Relaxed structures from a DFT study of B at the coincidence interface of Mo(110) with O-terminated α-quartz SiO2(0001)

They can include metastable forms and reference structures, such as a clean host or a free molecule. Learned potentials proposed many of the starting structures, and made any amorphous part.

A slab (BMo100O72Si30, net moment 3.5 μB), relaxed in r2SCAN with the first 35 atoms held:
203
Lattice="-5.4572 7.7176 0 -11.8239 -5.1451 0 0 0 35.64" pbc="T T F"
Si -12.531 -2.792 15.338
Si -7.523 -2.19 15.453
Si -14.877 1.474 15.468
Si -10.098 1.715 15.466
Si -5.642 1.717 15.479
Si -8.305 5.784 15.452
O -11.284 -2.181 16.149
O -13.486 1.748 16.289
O -7.02 1.66 16.337
O -9.639 5.588 16.342
O -8.462 -3.113 16.423
O -1.855 1.932 16.425
O -6.837 -1.115 16.478
O -10.925 0.724 16.47
O -9.459 2.805 16.505
O -16.039 1.476 16.639
O -4.506 1.902 16.625
O -7.241 6.363 16.605
Mo -7.851 2.904 17.947
Mo -13.236 3.101 17.922
Mo -7.103 0.399 17.982
Mo -1.542 0.508 18.017
Mo -12.432 0.595 17.952
Mo -11.426 -2.147 18.101
Mo -5.852 -2.061 18.081
Mo -5.995 5.548 18.121
Mo -8.857 -2.112 18.238
Mo -9.684 0.322 18.194
Mo -16.141 3.01 18.227
Mo -5.123 3.145 18.238
Mo -2.332 3.076 18.17
Mo -10.656 3.222 18.189
Mo -8.697 5.745 18.187
Mo -15.092 0.411 18.263
Mo -4.177 0.569 18.258
O -3.885 0.287 6.491
O -6.857 4.258 6.542
O -13.826 -0.555 6.608
O -9.393 -0.783 6.69
O -11.234 -4.003 6.814
O -12.019 2.921 6.924
O -3.335 3.761 7.005
O -8.006 1.276 7.313
O -9.922 -3.287 7.415
O -9.957 5.659 7.543
O -5.91 -2.205 7.769
Si -3.974 -0.499 7.882
Si -8.971 0.089 7.99
O -8.26 2.532 7.992
Si -6.903 3.515 7.963
Si -13.983 -1.161 8.093
Si -11.825 3.933 8.133
Si -10.668 -4.452 8.261
O -5.564 2.69 8.345
O -15.461 1.845 8.548
O -2.563 -0.824 8.641
O -13.083 -2.36 8.651
O -10.205 0.739 8.815
O -4.871 0.25 9.015
O -13.185 4.335 8.968
O -8.11 -0.748 9.072
O -10.797 3.3 9.224
O -7.202 4.451 9.261
O -14.232 -0.261 9.403
O -11.472 -4.099 9.623
Si -5.306 1.69 9.577
Si -7.91 5.78 9.808
Si -7.825 -2.078 9.92
Si -15.124 0.99 9.875
Si -10.449 1.889 9.912
Si -12.439 -2.868 10.035
O -9.354 5.405 10.41
O -6.639 1.543 10.456
O -4.19 2.333 10.562
O -4.63 5.591 10.606
O -6.485 -1.938 10.799
O -11.576 -1.733 10.808
O -11.695 1.45 10.848
O -14.292 1.871 10.943
O -9.183 2.038 10.904
O -9.026 -2.298 10.969
O -1.72 1.793 11.104
O -7.071 6.387 11.054
Si -5.055 -2.097 11.48
Si -7.753 1.778 11.565
Si -3.104 2.328 11.738
Si -5.653 6.101 11.74
Si -10.323 -1.903 11.811
Si -12.938 1.744 11.807
O -4.792 -0.741 12.314
O -16.898 2.283 12.415
O -2.978 3.819 12.37
O -7.73 0.447 12.497
O -7.442 3.04 12.532
O -10.475 4.389 12.547
O -12.764 3.137 12.631
O -10.128 -0.535 12.663
O -10.54 -3.061 12.903
O -13.062 0.55 12.896
O -3.478 1.389 12.996
O -5.821 5.045 12.952
Si -13.954 -0.615 13.542
Si -8.8 -0.183 13.512
Si -4.159 0.045 13.539
Si -11.521 3.65 13.52
Si -10.945 -4.451 13.559
Si -6.674 3.887 13.648
O -8.306 -1.534 14.227
O -13.036 -1.718 14.264
O -3.034 -0.809 14.324
O -10.913 2.356 14.258
O -15.162 2.643 14.403
O -5.639 2.991 14.503
O -12.146 -4.182 14.612
O -5.335 0.403 14.608
O -14.885 0.048 14.709
O -8.981 0.843 14.735
O -7.734 4.464 14.744
O -11.863 4.625 14.754
Mo -11.514 1.797 20.229
Mo -8.726 1.764 20.241
Mo -12.397 -3.366 20.341
Mo -9.655 -3.391 20.313
Mo -13.25 -0.811 20.319
Mo -10.595 -0.781 20.332
Mo -7.818 -0.83 20.334
Mo -5.132 -0.787 20.29
Mo -14.178 1.758 20.285
Mo -6.049 1.796 20.29
Mo -3.264 1.769 20.311
Mo -9.641 4.337 20.302
Mo -12.409 4.379 20.335
Mo -6.946 4.357 20.294
Mo -4.183 4.352 20.35
Mo -5.143 6.934 20.296
Mo -2.353 -0.796 20.372
Mo -8.759 -2.071 22.547
Mo -6.009 -2.096 22.535
Mo -15.111 0.493 22.548
Mo -12.377 0.49 22.548
Mo -9.67 0.498 22.515
Mo -6.935 0.484 22.533
Mo -5.112 3.05 22.547
Mo -13.287 3.062 22.537
Mo -10.556 3.051 22.515
Mo -7.844 3.057 22.535
Mo -8.755 5.634 22.541
Mo -11.467 -2.099 22.567
Mo -4.205 0.49 22.552
Mo -1.47 0.486 22.558
Mo -16.02 3.054 22.559
Mo -2.373 3.069 22.566
Mo -6.015 5.621 22.566
Mo -12.38 -3.37 24.802
Mo -9.655 -3.38 24.793
Mo -13.292 -0.805 24.776
Mo -10.566 -0.8 24.791
Mo -7.84 -0.796 24.754
Mo -5.11 -0.804 24.757
Mo -2.372 -0.787 24.785
Mo -14.203 1.77 24.778
Mo -11.47 1.773 24.763
Mo -8.747 1.779 24.754
Mo -6.018 1.78 24.761
Mo -3.283 1.781 24.772
Mo -12.385 4.34 24.752
Mo -9.656 4.345 24.76
Mo -4.196 4.349 24.799
Mo -6.928 4.356 24.762
Mo -5.103 6.922 24.788
Mo -11.487 -2.093 27.047
Mo -8.738 -2.098 27.016
Mo -6.02 -2.074 26.997
Mo -15.1 0.482 26.984
Mo -12.391 0.496 27.018
Mo -9.659 0.474 27.016
Mo -6.931 0.484 27.005
Mo -4.216 0.497 26.969
Mo -1.489 0.47 27.031
Mo -7.822 3.047 27.008
Mo -2.355 3.038 27.049
Mo -16.041 3.068 27.05
Mo -13.286 3.056 27.004
Mo -10.558 3.075 27.012
Mo -5.107 3.087 26.993
Mo -8.735 5.635 27.001
Mo -6.034 5.643 27.048
B -2.821 -0.531 28.642
Mo -3.356 1.668 29.049
Mo -9.568 -3.326 29.104
Mo -10.531 -0.779 29.089
Mo -7.8 -0.756 29.136
Mo -5.08 -0.835 29.098
Mo -13.325 -0.694 29.112
Mo -14.201 1.762 29.141
Mo -11.433 1.828 29.132
Mo -8.756 1.772 29.133
Mo -5.99 1.783 29.108
Mo -6.915 4.273 29.114
Mo -12.397 4.358 29.132
Mo -9.623 4.369 29.103
Mo -4.212 4.388 29.148
Mo -4.985 6.791 29.113

A slab (BMo100O72Si30, net moment 3.5 μB), relaxed in r2SCAN with the first 35 atoms held:
203
Lattice="-5.4572 7.7176 0 -11.8239 -5.1451 0 0 0 35.64" pbc="T T F"
Si -12.531 -2.792 15.338
Si -7.523 -2.19 15.453
Si -14.877 1.474 15.468
Si -10.098 1.715 15.466
Si -5.642 1.717 15.479
Si -8.305 5.784 15.452
O -11.284 -2.181 16.149
O -13.486 1.748 16.289
O -7.02 1.66 16.337
O -9.639 5.588 16.342
O -8.462 -3.113 16.423
O -1.855 1.932 16.425
O -6.837 -1.115 16.478
O -10.925 0.724 16.47
O -9.459 2.805 16.505
O -16.039 1.476 16.639
O -4.506 1.902 16.625
O -7.241 6.363 16.605
Mo -7.851 2.904 17.947
Mo -13.236 3.101 17.922
Mo -7.103 0.399 17.982
Mo -1.542 0.508 18.017
Mo -12.432 0.595 17.952
Mo -11.426 -2.147 18.101
Mo -5.852 -2.061 18.081
Mo -5.995 5.548 18.121
Mo -8.857 -2.112 18.238
Mo -9.684 0.322 18.194
Mo -16.141 3.01 18.227
Mo -5.123 3.145 18.238
Mo -2.332 3.076 18.17
Mo -10.656 3.222 18.189
Mo -8.697 5.745 18.187
Mo -15.092 0.411 18.263
Mo -4.177 0.569 18.258
O -3.881 0.287 6.49
O -6.861 4.261 6.542
O -13.83 -0.544 6.609
O -9.396 -0.779 6.69
O -11.236 -4.008 6.813
O -12.014 2.922 6.923
O -3.334 3.765 7.006
O -8.007 1.278 7.313
O -9.924 -3.29 7.412
O -9.956 5.661 7.542
O -5.908 -2.203 7.773
Si -3.972 -0.497 7.882
Si -8.971 0.09 7.99
O -8.26 2.533 7.993
Si -6.903 3.518 7.964
Si -13.981 -1.155 8.093
Si -11.824 3.933 8.133
Si -10.67 -4.453 8.261
O -5.565 2.693 8.344
O -13.075 -2.351 8.646
O -2.561 -0.822 8.642
O -15.464 1.844 8.55
O -10.204 0.74 8.818
O -4.869 0.253 9.014
O -13.185 4.335 8.967
O -8.11 -0.749 9.068
O -10.798 3.3 9.226
O -7.203 4.453 9.262
O -14.235 -0.262 9.407
O -11.473 -4.097 9.623
Si -5.309 1.691 9.576
Si -7.911 5.782 9.809
Si -7.826 -2.079 9.918
Si -15.127 0.99 9.878
Si -10.45 1.89 9.914
Si -12.439 -2.864 10.032
O -6.647 1.541 10.449
O -9.356 5.407 10.409
O -4.2 2.335 10.569
O -4.632 5.591 10.609
O -6.487 -1.938 10.799
O -11.578 -1.732 10.812
O -11.697 1.45 10.848
O -14.293 1.871 10.945
O -9.186 2.042 10.909
O -9.028 -2.297 10.966
O -1.727 1.796 11.094
O -7.073 6.387 11.057
Si -5.057 -2.096 11.48
Si -7.754 1.781 11.564
Si -3.107 2.329 11.737
Si -5.654 6.104 11.743
Si -10.323 -1.902 11.811
Si -12.939 1.745 11.808
O -4.793 -0.74 12.314
O -16.899 2.289 12.413
O -2.979 3.819 12.371
O -7.728 0.452 12.498
O -7.435 3.044 12.527
O -10.476 4.391 12.547
O -12.764 3.137 12.632
O -10.125 -0.533 12.662
O -10.536 -3.059 12.906
O -13.063 0.551 12.898
O -3.475 1.388 12.995
O -5.82 5.052 12.959
Si -13.954 -0.615 13.543
Si -8.798 -0.182 13.512
Si -4.158 0.046 13.538
Si -11.521 3.65 13.521
Si -10.944 -4.45 13.559
Si -6.672 3.889 13.648
O -8.303 -1.533 14.226
O -13.036 -1.719 14.263
O -3.034 -0.809 14.323
O -10.911 2.356 14.257
O -15.162 2.642 14.402
O -5.639 2.991 14.503
O -12.145 -4.181 14.612
O -5.334 0.404 14.607
O -14.885 0.047 14.71
O -8.98 0.842 14.736
O -7.735 4.463 14.744
O -11.863 4.624 14.756
Mo -11.514 1.795 20.227
Mo -8.725 1.766 20.245
Mo -12.398 -3.367 20.339
Mo -9.656 -3.389 20.314
Mo -13.251 -0.812 20.32
Mo -10.595 -0.781 20.331
Mo -7.817 -0.831 20.333
Mo -5.132 -0.784 20.29
Mo -14.178 1.759 20.282
Mo -6.049 1.796 20.291
Mo -3.264 1.77 20.314
Mo -9.641 4.336 20.303
Mo -12.405 4.379 20.336
Mo -6.945 4.356 20.295
Mo -4.183 4.352 20.348
Mo -5.144 6.935 20.297
Mo -2.355 -0.796 20.374
Mo -8.76 -2.069 22.545
Mo -6.009 -2.094 22.537
Mo -15.111 0.492 22.547
Mo -12.375 0.492 22.547
Mo -9.669 0.497 22.512
Mo -6.933 0.484 22.54
Mo -13.286 3.062 22.531
Mo -10.549 3.056 22.523
Mo -7.841 3.057 22.538
Mo -8.753 5.641 22.538
Mo -11.472 -2.099 22.571
Mo -4.208 0.487 22.557
Mo -1.473 0.489 22.558
Mo -5.111 3.048 22.551
Mo -16.02 3.054 22.553
Mo -2.377 3.065 22.559
Mo -6.016 5.62 22.569
Mo -11.47 1.771 24.745
Mo -12.382 4.349 24.742
Mo -12.384 -3.364 24.798
Mo -9.65 -3.38 24.783
Mo -13.299 -0.799 24.776
Mo -10.562 -0.803 24.785
Mo -7.842 -0.791 24.764
Mo -5.101 -0.8 24.771
Mo -2.381 -0.791 24.798
Mo -14.208 1.768 24.765
Mo -8.745 1.776 24.759
Mo -6.017 1.778 24.765
Mo -3.285 1.779 24.791
Mo -9.653 4.347 24.763
Mo -4.189 4.341 24.794
Mo -6.933 4.356 24.766
Mo -5.105 6.926 24.781
Mo -11.471 -2.089 27.043
Mo -8.736 -2.093 27.006
Mo -6.026 -2.087 26.996
Mo -15.11 0.499 26.992
Mo -12.379 0.508 26.992
Mo -9.685 0.491 27.032
Mo -6.924 0.486 27.003
Mo -4.211 0.509 27.03
Mo -1.45 0.484 27.044
Mo -7.831 3.038 27.015
Mo -16.041 3.066 27.038
Mo -13.286 3.053 26.969
Mo -10.584 3.06 26.992
Mo -5.109 3.077 27.005
Mo -8.742 5.631 27.036
Mo -6.009 5.627 27.017
Mo -2.346 3.053 27.063
B -11.843 2.066 28.689
Mo -9.583 -3.335 29.083
Mo -10.532 -0.796 29.05
Mo -7.795 -0.763 29.124
Mo -5.179 -0.829 29.132
Mo -2.417 -0.848 29.083
Mo -13.283 -0.666 29.068
Mo -3.346 1.744 29.091
Mo -14.116 1.793 29.101
Mo -8.73 1.775 29.094
Mo -12.4 4.282 29.108
Mo -9.659 4.339 29.105
Mo -6.918 4.302 29.139
Mo -4.235 4.387 29.142
Mo -5.073 6.821 29.122
Mo -6.021 1.781 29.151
